Relaxed structures from a DFT study of interstitial H in amorphous In-Ga-Zn oxide (In:Ga:Zn = 1:4:1)

They can include metastable forms and reference structures, such as a clean host or a free molecule. Learned potentials proposed many of the starting structures, and made any amorphous part.

A periodic cell (Ga48HIn12O102Zn12, charge +1), relaxed in HSE06:
175
Lattice="12.8583 0 0 0 12.8583 0 0 0 12.8583" pbc="T T T"
O 2.612 10.925 0.016
O 0.732 7.421 0.055
Ga 6.148 10.136 0.134
Ga 11.876 8.182 0.164
Ga 9.686 2.429 0.272
Ga 6.37 6.715 0.294
In 1.709 12.819 0.262
Ga 3.391 5.121 0.547
O 8.292 6.015 0.562
O 7.46 11.437 0.613
O 6.006 1.182 0.691
O 11.014 6.483 0.728
Zn 11.642 12.406 0.818
O 11.175 1.582 0.911
O 6.718 8.469 0.911
O 4.148 3.434 0.984
O 1.491 2.083 1.203
Ga 5.035 12.421 1.244
H 8.629 6.562 1.28
Zn 6.9 4.157 1.515
Ga 9.017 11.354 1.609
O 3.433 0.388 1.72
O 8.587 2.928 1.693
O 5.124 10.574 1.659
O 2.045 8.868 1.777
O 0.482 12.19 1.815
O 6.018 5.908 1.935
Ga 3.137 2.257 1.991
In 12.559 2.695 2.007
O 11.785 8.764 2.031
O 3.036 5.746 2.305
Zn 7.063 1.46 2.371
Ga 11.351 5.957 2.439
Zn 3.626 9.675 2.367
O 10.576 11.933 2.495
O 11.082 4.153 2.591
O 8.845 9.687 2.567
Ga 0.614 8.199 2.665
O 0.231 6.378 2.877
In 6.844 8.795 2.961
O 8.239 12.771 3.002
O 6.46 3.104 3.124
Ga 4.647 6.402 3.07
Ga 9.425 3.521 3.201
Ga 10.353 8.857 3.202
O 5.64 12.843 3.172
O 10.067 6.997 3.361
O 4.709 8.24 3.448
Ga 0.345 12.823 3.468
O 11.939 1.311 3.596
O 0.996 3.673 3.574
Ga 1.657 5.384 3.568
Ga 10.044 0.422 3.657
O 3.697 2.43 3.774
In 3.754 0.032 4.014
O 3.416 10.698 4.135
Ga 6.967 11.959 4.098
O 1.825 0.563 4.348
Ga 5.186 3.481 4.297
O 0.739 8.777 4.348
O 9.62 2.111 4.388
O 8.596 4.626 4.355
O 6.359 10.241 4.419
O 4.726 5.249 4.491
Ga 8.748 6.389 4.532
O 7.272 7.476 4.524
Zn 1.585 10.43 4.743
Zn 1.827 2.479 4.847
O 12.851 11.633 4.86
O 10.644 9.315 5.04
O 2.187 6.217 5.132
Ga 4.684 9.563 5.067
Zn 11.67 2.484 5.164
O 9.995 12.323 5.293
Ga 11.24 10.99 5.447
O 4.538 0.49 5.937
O 11.033 4.094 5.931
O 7.247 12.459 5.873
Zn 9.214 3.329 6.053
In 1.147 7.801 6.13
O 5.45 3.149 6.164
O 9.161 7.041 6.225
In 3.934 6.04 6.299
O 12.095 6.984 6.312
O 4.504 8.146 6.325
O 12.732 1.63 6.47
Ga 10.639 8.043 6.51
O 2.398 2.665 6.635
O 1.645 9.862 6.592
O 4.57 10.699 6.679
Ga 4.05 2.019 6.804
In 7.225 7.542 6.797
Ga 5.653 12.182 6.801
Ga 8.893 12.732 6.757
O 5.901 5.96 7.042
In 0.406 12.627 6.979
Ga 11.763 5.279 7.082
O 11.763 11.224 7.216
O 8.215 4.359 7.29
O 9.28 1.537 7.388
Ga 6.419 4.208 7.352
O 0.576 4.818 7.631
Ga 2.873 10.747 7.57
O 2.28 12.448 7.729
O 2.081 7.271 7.89
O 9.041 11.314 7.948
O 6.552 9.161 8.002
In 0.664 2.761 8.068
O 3.612 4.914 8.078
Ga 4.752 8.68 8.126
O 10.543 8.748 8.199
O 10.677 5.908 8.43
Ga 10.653 10.552 8.498
O 6.292 12.385 8.493
O 4.418 1.915 8.595
Ga 1.943 5.487 8.669
O 7.745 6.649 8.798
O 11.546 3.146 8.911
Ga 9.021 5.199 8.853
O 3.353 9.598 8.927
Ga 9.997 2.187 8.958
O 0.497 0.842 9.137
O 5.95 4.075 9.211
In 7.451 10.711 9.211
Ga 4.015 3.572 9.388
Zn 5.899 6.006 9.37
O 4.601 7.371 9.451
Ga 5.274 0.621 9.616
O 2.029 3.557 9.569
Ga 1.923 8.255 9.58
Ga 2.1 0.005 9.72
O 8.889 3.5 9.707
In 11.37 7.418 9.83
O 0.162 8.797 9.82
O 3.904 12.323 9.815
O 11.037 10.95 10.219
O 1.548 11.165 10.199
O 10.589 0.947 10.277
O 1.906 6.433 10.255
Ga 8.022 7.511 10.45
O 8.316 9.286 10.46
Zn 7.274 3.274 10.684
Zn 11.614 3.936 10.714
O 9.341 6.23 10.693
O 7.964 12.067 10.732
Ga 12.425 1.077 10.771
O 6.181 1.498 10.935
Ga 12.793 10.626 10.867
O 12.104 5.782 10.998
In 3.686 10.743 11.114
O 3.939 3.25 11.228
O 6.51 6.882 11.301
Ga 4.498 7.756 11.271
O 2.775 8.677 11.334
Ga 9.6 12.675 11.346
O 2.243 1.051 11.366
O 0.071 2.697 11.448
Ga 1.954 2.956 11.401
O 5.331 9.425 11.469
Zn 9.796 9.94 11.539
Ga 0.9 6.036 11.74
O 10.673 8.279 11.658
O 12.669 12.51 11.901
Ga 6.977 0.111 12.152
O 10.226 3.899 12.195
O 5.328 11.919 12.252
O 8.667 1.102 12.356
Ga 5.244 2.633 12.43
O 6.626 3.842 12.431
Ga 9.897 5.683 12.359
O 1.854 4.626 12.494
O 12.821 9.831 12.531
O 4.399 6.514 12.678
O 10.04 11.458 12.747
Ga 1.702 9.221 12.842

A periodic cell (Ga48HIn12O102Zn12, charge +1), relaxed in r2SCAN:
175
Lattice="12.8583 0 0 0 12.8583 0 0 0 12.8583" pbc="T T T"
O 0.724 7.394 0.05
Ga 11.858 8.152 0.147
Ga 6.169 10.153 0.113
O 2.652 10.88 0.097
Ga 9.717 2.371 0.242
Ga 6.503 6.71 0.329
In 1.721 12.789 0.279
Ga 3.412 5.127 0.556
O 7.458 11.473 0.624
O 6.016 1.185 0.675
O 8.086 5.781 0.714
O 10.942 6.473 0.682
O 11.24 1.532 0.798
Zn 11.667 12.348 0.836
O 4.148 3.432 0.944
O 6.737 8.494 0.894
O 1.483 2.115 1.262
Zn 7.175 4.094 1.307
Ga 5.072 12.435 1.258
Ga 9.015 11.412 1.645
O 3.44 0.394 1.709
O 8.662 2.767 1.724
O 5.17 10.574 1.693
O 2.049 8.813 1.799
In 12.503 2.729 1.921
O 0.501 12.177 1.861
Ga 3.163 2.266 1.97
O 11.764 8.802 1.992
O 5.919 6.106 2.167
O 2.952 5.701 2.325
Zn 3.555 9.805 2.305
Zn 7.067 1.494 2.369
Ga 11.272 5.988 2.405
O 10.583 12.013 2.527
O 11.047 4.168 2.612
O 8.83 9.757 2.599
Ga 0.569 8.22 2.671
H 6.63 5.905 2.803
O 6.385 3.207 2.912
O 0.172 6.391 2.851
In 6.791 8.892 2.936
O 8.229 12.8 3.016
O 5.635 0.042 3.175
Ga 9.367 3.569 3.239
Ga 4.38 6.534 3.207
Ga 10.353 8.92 3.199
O 10.165 7.078 3.448
Ga 0.305 0.049 3.474
O 4.591 8.345 3.492
O 11.887 1.405 3.588
Ga 1.544 5.393 3.597
Ga 10.027 0.512 3.704
O 3.691 2.492 3.756
O 0.815 3.698 3.751
In 3.727 0.052 4.007
O 8.335 4.838 3.964
O 3.359 10.758 4.117
Ga 6.955 12 4.113
Ga 5.212 3.558 4.209
O 0.643 8.833 4.35
O 1.798 0.63 4.362
O 9.474 2.169 4.432
O 6.308 10.297 4.448
O 4.695 5.299 4.528
Ga 8.756 6.475 4.484
O 7.25 7.554 4.488
Zn 1.532 10.474 4.718
Zn 1.91 2.529 4.854
O 12.827 11.707 4.872
Zn 12.007 2.82 4.988
O 2.207 6.314 5.061
O 10.612 9.37 5.056
Ga 4.625 9.596 5.064
O 9.981 12.372 5.314
Ga 11.223 11.035 5.468
O 4.523 0.48 5.93
O 11.003 4.164 5.869
O 7.238 12.489 5.891
O 5.5 3.138 6.07
In 1.124 7.838 6.131
Zn 9.393 3.069 6.212
O 9.14 7.052 6.211
O 12.08 7.008 6.308
O 4.557 8.149 6.331
O 12.683 1.745 6.447
In 3.903 6.071 6.354
Ga 10.617 8.072 6.493
O 2.432 2.702 6.649
O 1.652 9.872 6.562
In 7.183 7.577 6.737
O 4.53 10.699 6.695
Ga 4.091 2.045 6.763
Ga 5.638 12.17 6.802
Ga 8.879 12.701 6.79
In 0.381 12.726 6.932
O 5.922 5.933 7.018
Ga 11.741 5.31 7.077
O 8.294 4.309 7.195
O 11.768 11.273 7.235
Ga 6.491 4.181 7.259
O 9.307 1.479 7.48
O 0.577 4.844 7.588
Ga 2.832 10.768 7.588
O 2.243 12.472 7.731
O 2.124 7.251 7.857
O 6.558 9.179 7.996
O 9.038 11.277 7.955
In 0.64 2.788 8.09
O 3.622 4.922 8.096
Ga 4.759 8.718 8.133
O 10.57 8.757 8.199
O 10.646 5.921 8.42
Ga 10.669 10.562 8.514
O 6.3 12.37 8.488
O 4.431 1.906 8.561
Ga 1.933 5.478 8.683
Ga 9.009 5.174 8.814
O 7.753 6.626 8.772
O 11.534 3.194 8.94
O 3.335 9.603 8.934
Ga 10.029 2.174 9.036
O 5.984 4.05 9.131
O 0.481 0.869 9.166
Zn 5.876 5.989 9.25
In 7.441 10.686 9.234
Ga 4.036 3.563 9.358
O 4.63 7.388 9.445
Ga 5.267 0.604 9.591
O 2.02 3.574 9.562
Ga 1.986 8.243 9.593
Ga 2.089 0.017 9.718
O 8.886 3.495 9.697
In 11.377 7.411 9.822
O 0.218 8.796 9.817
O 3.891 12.314 9.798
O 11.044 10.967 10.243
O 1.575 11.174 10.248
O 10.624 0.952 10.338
O 2.025 6.435 10.262
Ga 8.025 7.483 10.428
O 8.339 9.258 10.458
Zn 7.247 3.246 10.603
O 7.986 12.038 10.738
Ga 12.455 1.093 10.843
Zn 11.573 3.982 10.775
O 12.234 5.774 10.844
O 9.318 6.204 10.767
O 6.183 1.466 10.906
Ga 12.808 10.586 10.867
In 3.687 10.737 11.134
O 3.946 3.24 11.189
O 6.5 6.91 11.305
Ga 4.614 7.733 11.298
O 2.239 1.062 11.385
Ga 1.964 2.976 11.397
O 2.843 8.648 11.376
O 5.385 9.453 11.424
Ga 9.635 12.627 11.354
O 0.074 2.739 11.485
O 10.709 8.311 11.61
Zn 9.775 9.93 11.566
Ga 0.947 6.042 11.707
O 12.697 12.491 11.934
Ga 6.988 0.11 12.137
O 10.203 3.911 12.248
O 8.676 1.068 12.334
O 6.618 3.783 12.332
O 5.317 11.919 12.258
Ga 5.232 2.603 12.404
O 1.881 4.634 12.493
Ga 9.613 5.643 12.515
O 12.848 9.817 12.543
O 4.503 6.505 12.79
O 10.055 11.429 12.784
Ga 1.716 9.167 12.852

A periodic cell (Ga48HIn12O102Zn12, charge +1), relaxed in HSE06:
175
Lattice="12.8583 0 0 0 12.8583 0 0 0 12.8583" pbc="T T T"
O 0.723 7.391 0.046
Ga 11.86 8.143 0.14
Ga 6.152 10.162 0.137
O 2.63 10.895 0.07
Ga 9.71 2.38 0.242
Ga 6.501 6.73 0.337
In 1.705 12.79 0.276
Ga 3.412 5.127 0.559
O 7.456 11.47 0.626
O 6.005 1.184 0.672
O 8.073 5.788 0.704
O 10.928 6.477 0.687
O 11.235 1.557 0.801
Zn 11.654 12.373 0.831
O 4.133 3.426 0.933
O 6.721 8.507 0.929
Ga 5.049 12.445 1.248
O 1.469 2.135 1.284
Zn 7.173 4.095 1.295
Ga 9.009 11.41 1.642
O 3.426 0.401 1.702
O 8.662 2.78 1.723
O 5.141 10.597 1.687
O 2.051 8.818 1.783
In 12.495 2.721 1.942
O 0.487 12.207 1.857
Ga 3.154 2.267 1.971
O 11.774 8.789 1.991
O 5.92 6.11 2.172
O 2.955 5.698 2.332
Zn 3.562 9.783 2.333
Zn 7.055 1.499 2.367
Ga 11.279 5.99 2.403
O 10.56 12.037 2.516
O 11.054 4.171 2.61
O 8.844 9.754 2.6
Ga 0.581 8.209 2.657
H 6.628 5.902 2.801
O 0.181 6.384 2.843
O 6.39 3.216 2.918
In 6.813 8.885 2.959
O 8.214 12.802 3.026
O 5.62 0.045 3.178
Ga 9.373 3.573 3.235
Ga 4.385 6.529 3.208
Ga 10.366 8.917 3.194
Ga 0.307 0.057 3.478
O 10.175 7.08 3.451
O 4.6 8.336 3.501
O 11.887 1.406 3.597
Ga 1.545 5.389 3.605
Ga 10.013 0.516 3.705
O 3.696 2.504 3.748
O 0.815 3.7 3.781
In 3.727 0.038 4.007
O 8.363 4.848 3.966
O 3.357 10.752 4.13
Ga 6.94 12.008 4.114
Ga 5.212 3.56 4.207
O 1.814 0.632 4.333
O 0.683 8.804 4.337
O 9.473 2.174 4.423
O 6.301 10.3 4.433
O 4.696 5.3 4.531
Ga 8.767 6.483 4.488
O 7.267 7.563 4.504
Zn 1.523 10.462 4.731
Zn 1.932 2.521 4.859
O 12.835 11.715 4.874
Zn 12.027 2.829 4.999
O 10.645 9.378 5.047
O 2.211 6.295 5.073
Ga 4.627 9.591 5.068
O 9.976 12.37 5.31
Ga 11.23 11.05 5.462
O 4.528 0.475 5.926
O 11.011 4.155 5.893
O 7.232 12.474 5.897
O 5.507 3.144 6.067
In 1.133 7.821 6.125
Zn 9.39 3.072 6.213
O 9.151 7.075 6.208
O 12.09 7.006 6.315
O 4.535 8.15 6.336
In 3.913 6.072 6.351
O 12.717 1.745 6.452
Ga 10.636 8.08 6.484
O 1.641 9.849 6.566
O 2.451 2.693 6.655
O 4.524 10.694 6.693
Ga 4.107 2.042 6.758
In 7.205 7.57 6.757
Ga 5.631 12.16 6.804
Ga 8.877 12.7 6.785
O 5.929 5.945 7.015
In 0.372 12.734 6.965
Ga 11.743 5.312 7.088
O 8.289 4.311 7.201
O 11.759 11.294 7.229
Ga 6.489 4.19 7.259
O 9.31 1.472 7.48
O 0.571 4.841 7.609
Ga 2.822 10.747 7.582
O 2.226 12.444 7.738
O 2.118 7.248 7.856
O 6.56 9.172 7.988
O 9.041 11.28 7.952
In 0.642 2.792 8.096
O 3.629 4.927 8.089
Ga 4.76 8.713 8.13
O 10.595 8.762 8.186
O 10.648 5.923 8.431
Ga 10.674 10.562 8.504
O 6.276 12.34 8.496
O 4.459 1.902 8.551
Ga 1.942 5.48 8.674
Ga 9.011 5.172 8.818
O 7.753 6.62 8.779
O 11.536 3.18 8.945
O 3.336 9.596 8.928
Ga 10.029 2.17 9.038
O 5.977 4.057 9.123
O 0.485 0.869 9.162
Zn 5.874 5.995 9.246
In 7.454 10.687 9.224
Ga 4.036 3.552 9.346
O 2.034 3.568 9.549
O 4.638 7.398 9.455
Ga 5.261 0.594 9.595
Ga 1.988 8.238 9.589
Ga 2.077 0.004 9.73
O 8.882 3.491 9.687
In 11.386 7.412 9.823
O 0.222 8.783 9.815
O 3.877 12.322 9.822
O 11.057 10.954 10.228
O 1.565 11.164 10.242
O 10.619 0.946 10.339
O 2.022 6.433 10.252
Ga 8.023 7.484 10.431
O 8.34 9.258 10.437
Zn 7.236 3.232 10.591
O 7.986 12.034 10.737
Ga 12.454 1.094 10.839
Zn 11.577 3.989 10.779
O 12.237 5.782 10.847
O 9.309 6.208 10.773
O 6.182 1.453 10.902
Ga 12.808 10.565 10.857
In 3.684 10.737 11.138
O 3.946 3.209 11.173
O 6.502 6.938 11.319
Ga 4.611 7.739 11.306
O 2.214 1.058 11.39
Ga 1.966 2.974 11.384
O 2.838 8.648 11.372
Ga 9.62 12.64 11.362
O 0.08 2.741 11.464
O 5.363 9.457 11.459
Zn 9.785 9.933 11.543
O 10.716 8.309 11.602
Ga 0.953 6.045 11.7
O 12.693 12.5 11.933
Ga 6.982 0.105 12.137
O 10.189 3.917 12.243
O 8.668 1.076 12.337
O 6.611 3.772 12.324
O 5.318 11.922 12.26
Ga 5.228 2.6 12.401
O 1.899 4.64 12.472
Ga 9.604 5.646 12.516
O 12.846 9.806 12.53
O 4.506 6.502 12.79
Ga 1.714 9.175 12.844
O 10.045 11.434 12.774

A periodic cell (Ga48HIn12O102Zn12, charge +1), relaxed in r2SCAN:
175
Lattice="12.8583 0 0 0 12.8583 0 0 0 12.8583" pbc="T T T"
O 2.617 10.883 0.026
O 0.704 7.406 0.061
Ga 6.147 10.139 0.077
Ga 11.841 8.165 0.169
In 1.636 12.721 0.246
Ga 9.611 2.415 0.289
Ga 6.486 6.716 0.332
O 5.961 1.173 0.642
Ga 3.388 5.145 0.551
O 7.422 11.47 0.617
O 8.128 5.837 0.679
O 10.987 6.446 0.685
O 4.045 3.391 0.843
O 11.115 1.575 0.922
O 6.747 8.509 0.861
Zn 11.604 12.383 0.897
O 1.34 2.072 1.18
Ga 5.017 12.398 1.19
Zn 6.977 4.262 1.387
O 3.361 0.329 1.583
O 5.116 10.55 1.626
O 8.531 2.887 1.75
Ga 8.973 11.413 1.654
Ga 3.039 2.189 1.788
O 2.024 8.831 1.772
O 5.883 5.915 1.91
O 0.453 12.193 1.899
In 12.444 2.735 1.995
O 11.745 8.744 2.037
Zn 7.018 1.489 2.313
Zn 3.577 9.712 2.312
O 2.989 5.664 2.354
Ga 11.271 6.004 2.42
O 8.817 9.75 2.61
O 10.549 12.008 2.566
O 10.983 4.198 2.716
Ga 0.585 8.182 2.658
O 0.181 6.354 2.876
In 6.781 8.861 2.901
O 6.186 3.107 2.974
O 8.205 12.82 3.002
Ga 4.58 6.441 3.067
O 5.61 12.846 3.09
Ga 10.328 8.908 3.224
H 4.659 2.7 3.321
Ga 9.328 3.546 3.268
O 10.081 7.034 3.446
O 4.631 8.284 3.424
Ga 0.322 0.091 3.506
O 3.738 2.318 3.493
Ga 1.595 5.37 3.594
Ga 9.999 0.517 3.725
O 11.879 1.426 3.698
O 0.869 3.658 3.749
In 3.725 0.02 3.938
O 3.358 10.72 4.088
Ga 6.923 11.985 4.073
O 8.204 4.74 4.202
O 0.708 8.791 4.335
O 1.836 0.687 4.353
Ga 6.378 4.137 4.428
O 6.297 10.276 4.407
O 9.393 2.163 4.456
O 5.004 5.337 4.473
Ga 8.679 6.504 4.505
O 7.189 7.544 4.487
Zn 1.532 10.463 4.705
Zn 2.06 2.55 4.942
O 12.848 11.748 4.911
Zn 12.209 2.913 5.013
Ga 4.634 9.529 5.042
O 2.234 6.21 5.114
O 10.641 9.382 5.059
O 9.979 12.392 5.335
Ga 11.231 11.057 5.481
O 4.582 0.557 5.837
O 11.086 4.127 5.904
O 7.218 12.466 5.857
O 6.185 3.139 6.053
O 3.259 3.433 6.11
In 1.177 7.807 6.114
In 3.924 5.597 6.241
O 12.075 7.021 6.244
O 9.085 7.109 6.212
Zn 9.492 3.037 6.265
O 4.597 8.092 6.309
O 0.398 1.949 6.405
Ga 4.562 2.251 6.496
Ga 10.604 8.073 6.509
O 1.618 9.877 6.55
O 4.483 10.73 6.622
In 7.074 7.581 6.739
Ga 5.603 12.177 6.759
Ga 8.833 12.689 6.786
In 0.375 12.802 6.931
O 5.954 5.817 6.993
Ga 11.759 5.365 7.072
O 8.537 4.371 7.294
O 11.734 11.382 7.253
O 9.3 1.458 7.503
Ga 6.758 4.207 7.469
Ga 2.805 10.793 7.541
O 0.584 4.856 7.623
O 2.228 12.503 7.723
O 1.98 7.326 7.942
O 6.497 9.203 7.994
O 8.997 11.278 7.956
Ga 4.687 8.707 8.09
O 10.595 8.81 8.188
O 4.524 1.978 8.348
In 0.435 2.866 8.302
O 3.678 5.071 8.283
O 10.691 6.02 8.418
Ga 10.644 10.611 8.519
O 6.257 12.375 8.452
Ga 1.929 5.558 8.711
O 7.701 6.616 8.777
O 11.355 3.266 8.923
Ga 9.09 5.248 8.929
O 3.314 9.669 8.911
O 0.361 0.852 9.119
Ga 9.901 2.171 9.106
O 6.018 4.058 9.2
Zn 5.758 5.995 9.228
In 7.392 10.684 9.233
Ga 4.024 3.529 9.294
O 4.583 7.436 9.436
Ga 5.247 0.679 9.506
O 2.014 3.536 9.509
Ga 1.919 8.293 9.615
Ga 2.03 0.036 9.681
O 8.842 3.527 9.782
O 3.847 12.437 9.813
In 11.366 7.468 9.852
O 0.157 8.856 9.868
O 1.501 11.219 10.243
O 1.965 6.464 10.307
O 10.983 10.987 10.266
O 10.578 0.972 10.373
Ga 7.943 7.479 10.428
O 8.295 9.252 10.46
Zn 7.224 3.31 10.7
O 9.308 6.226 10.74
O 7.975 12.047 10.725
Zn 11.48 4.014 10.81
Ga 12.424 1.075 10.861
O 6.177 1.478 10.862
O 12.181 5.789 10.868
Ga 12.752 10.592 10.885
O 3.912 3.114 11.098
In 3.673 10.77 11.072
O 2.057 1.06 11.348
O 0.02 2.773 11.348
O 6.442 6.892 11.316
Ga 4.541 7.748 11.278
O 2.785 8.709 11.325
Ga 1.932 2.979 11.37
O 5.347 9.455 11.392
Ga 9.611 12.624 11.387
Zn 9.71 9.928 11.586
Ga 0.902 6.03 11.738
O 10.659 8.313 11.658
O 12.591 12.499 11.98
Ga 6.948 0.113 12.1
O 5.305 11.911 12.198
O 10.172 3.924 12.288
O 8.637 1.068 12.373
Ga 5.193 2.585 12.371
O 6.549 3.795 12.394
O 1.845 4.603 12.481
Ga 9.618 5.679 12.516
O 12.811 9.835 12.571
O 4.325 6.551 12.693
Ga 1.695 9.183 12.829
O 10.018 11.424 12.814

A periodic cell (Ga48HIn12O102Zn12, charge +1), relaxed in HSE06:
175
Lattice="12.8583 0 0 0 12.8583 0 0 0 12.8583" pbc="T T T"
O 2.599 10.891 0.003
O 0.703 7.399 0.06
Ga 6.133 10.148 0.094
Ga 11.844 8.155 0.163
In 1.621 12.717 0.241
Ga 9.601 2.429 0.293
Ga 6.491 6.738 0.34
Ga 3.386 5.144 0.549
O 5.945 1.171 0.637
O 7.419 11.47 0.621
O 8.121 5.847 0.672
O 10.972 6.452 0.692
O 4.031 3.386 0.83
O 11.101 1.6 0.935
O 6.737 8.523 0.89
Zn 11.594 12.408 0.897
O 1.324 2.096 1.205
Ga 4.995 12.405 1.18
Zn 6.969 4.267 1.37
O 3.344 0.331 1.569
O 5.09 10.567 1.618
Ga 8.969 11.412 1.651
Ga 3.03 2.185 1.779
O 8.528 2.904 1.753
O 2.023 8.837 1.76
O 5.873 5.915 1.896
O 0.445 12.221 1.898
In 12.433 2.727 2.016
O 11.751 8.731 2.038
Zn 7.006 1.492 2.305
Zn 3.582 9.695 2.335
O 2.993 5.664 2.359
Ga 11.276 6.008 2.42
Ga 0.593 8.175 2.647
O 8.83 9.749 2.61
O 10.53 12.028 2.557
O 10.986 4.203 2.715
O 0.188 6.35 2.869
In 6.795 8.866 2.917
O 6.183 3.107 2.979
O 8.194 12.826 3.011
Ga 4.587 6.442 3.064
O 5.597 12.845 3.089
Ga 10.335 8.903 3.222
H 4.658 2.691 3.311
Ga 9.331 3.553 3.266
O 4.643 8.283 3.429
Ga 0.329 0.096 3.512
O 3.741 2.308 3.476
O 10.088 7.034 3.455
Ga 1.599 5.372 3.598
Ga 9.988 0.521 3.726
O 11.888 1.427 3.707
O 0.875 3.666 3.772
In 3.727 0.015 3.94
O 3.362 10.721 4.101
Ga 6.914 12 4.076
O 8.208 4.747 4.201
O 1.849 0.681 4.35
O 0.746 8.76 4.326
O 9.403 2.171 4.449
Ga 6.383 4.138 4.422
O 6.298 10.288 4.395
O 5.023 5.35 4.472
Ga 8.685 6.508 4.512
O 7.203 7.553 4.485
Zn 1.53 10.447 4.715
Zn 2.081 2.545 4.929
O -0.001 11.749 4.912
Zn 12.227 2.914 5.031
Ga 4.646 9.541 5.048
O 2.242 6.191 5.127
O 10.664 9.388 5.052
O 9.98 12.392 5.332
Ga 11.239 11.066 5.476
O 4.599 0.553 5.832
O 11.096 4.119 5.926
O 7.222 12.456 5.865
O 6.193 3.152 6.053
O 3.291 3.415 6.095
In 1.18 7.79 6.112
In 3.929 5.55 6.229
O 9.074 7.139 6.211
Zn 9.494 3.04 6.271
O 12.075 7.021 6.255
O 4.643 8.116 6.314
O 0.402 1.942 6.428
Ga 4.59 2.239 6.497
Ga 10.608 8.079 6.505
O 1.628 9.85 6.55
O 4.482 10.739 6.625
In 7.057 7.588 6.73
Ga 5.608 12.173 6.764
Ga 8.841 12.691 6.784
In 0.376 12.808 6.947
O 5.949 5.824 6.991
Ga 11.757 5.368 7.084
O 11.736 11.398 7.244
O 8.537 4.378 7.298
O 9.304 1.456 7.507
Ga 6.762 4.222 7.467
Ga 2.803 10.778 7.539
O 0.573 4.851 7.644
O 2.212 12.477 7.733
O 1.975 7.322 7.938
O 6.512 9.203 8.004
O 9.011 11.286 7.957
Ga 4.702 8.713 8.098
O 10.616 8.816 8.177
O 4.536 1.969 8.345
In 0.425 2.864 8.315
O 3.67 5.056 8.268
O 10.689 6.023 8.429
Ga 10.659 10.611 8.509
O 6.244 12.356 8.461
Ga 1.932 5.558 8.7
O 7.691 6.607 8.785
O 11.356 3.256 8.937
Ga 9.086 5.251 8.936
O 3.319 9.662 8.907
O 0.362 0.851 9.123
Ga 9.899 2.17 9.111
O 6.008 4.058 9.185
Zn 5.752 5.997 9.216
In 7.416 10.69 9.225
Ga 4.019 3.517 9.284
O 4.588 7.441 9.441
Ga 5.237 0.665 9.51
O 2.018 3.519 9.497
Ga 1.924 8.284 9.61
Ga 2.018 0.023 9.693
O 8.833 3.525 9.772
O 3.834 12.434 9.829
In 11.373 7.466 9.853
O 0.162 8.836 9.862
O 1.491 11.209 10.24
O 1.96 6.458 10.295
O 11.003 10.971 10.251
O 10.57 0.967 10.377
Ga 7.935 7.483 10.425
O 8.292 9.253 10.45
Zn 7.207 3.294 10.681
O 9.296 6.233 10.744
O 7.973 12.048 10.729
Zn 11.487 4.019 10.824
Ga 12.42 1.071 10.859
O 6.17 1.466 10.858
O 12.182 5.797 10.876
Ga 12.755 10.563 10.872
O 3.91 3.095 11.085
In 3.668 10.767 11.076
O 0.024 2.767 11.333
O 6.441 6.918 11.332
Ga 4.537 7.749 11.284
O 2.777 8.707 11.32
O 2.046 1.056 11.355
Ga 1.932 2.974 11.357
O 5.323 9.456 11.423
Ga 9.591 12.644 11.403
O 10.671 8.313 11.648
Zn 9.725 9.932 11.563
Ga 0.908 6.032 11.732
O 12.588 12.51 11.987
Ga 6.938 0.11 12.102
O 5.305 11.911 12.198
O 10.156 3.931 12.284
O 8.623 1.083 12.379
Ga 5.185 2.584 12.365
O 6.544 3.781 12.384
O 1.855 4.605 12.462
Ga 9.61 5.686 12.514
O 12.811 9.822 12.56
O 4.316 6.547 12.686
Ga 1.694 9.186 12.823
O 10.008 11.434 12.805
